Relaxed crystal structures

Si(CN2)2 (Pn-3m), relaxed in r2SCAN+rVV10:
{"group": "Pn-3m", "origin": 2, "cell": {"a": 6.637}, "sites": [["Si", "2a", 0.25, 0.25, 0.25], ["C", "4b", 0, 0, 0], ["N", "8e", 0.1044, 0.1044, 0.1044]]}

AgInSiSe4 (I-4), relaxed in r2SCAN+rVV10:
{"group": "I-4", "cell": {"a": 6.046, "c": 10.28}, "sites": [["Ag", "2a", 0, 0, 0], ["In", "2b", 0, 0, 0.5], ["Si", "2c", 0, 0.5, 0.25], ["Se", "8g", 0.2617, 0.234, 0.6463]]}

AgAlSiSe4 (I-4), relaxed in r2SCAN+rVV10:
{"group": "I-4", "cell": {"a": 5.314, "c": 12.057}, "sites": [["Al", "2a", 0, 0, 0], ["Si", "2b", 0, 0, 0.5], ["Ag", "2c", 0, 0.5, 0.25], ["Se", "8g", 0.2146, 0.2635, 0.6178]]}

AgAlSiSe4 (I-4), relaxed in r2SCAN+rVV10:
{"group": "I-4", "cell": {"a": 5.766, "c": 10.183}, "sites": [["Ag", "2a", 0, 0, 0], ["Si", "2b", 0, 0, 0.5], ["Al", "2c", 0, 0.5, 0.25], ["Se", "8g", 0.2166, 0.2304, 0.6354]]}
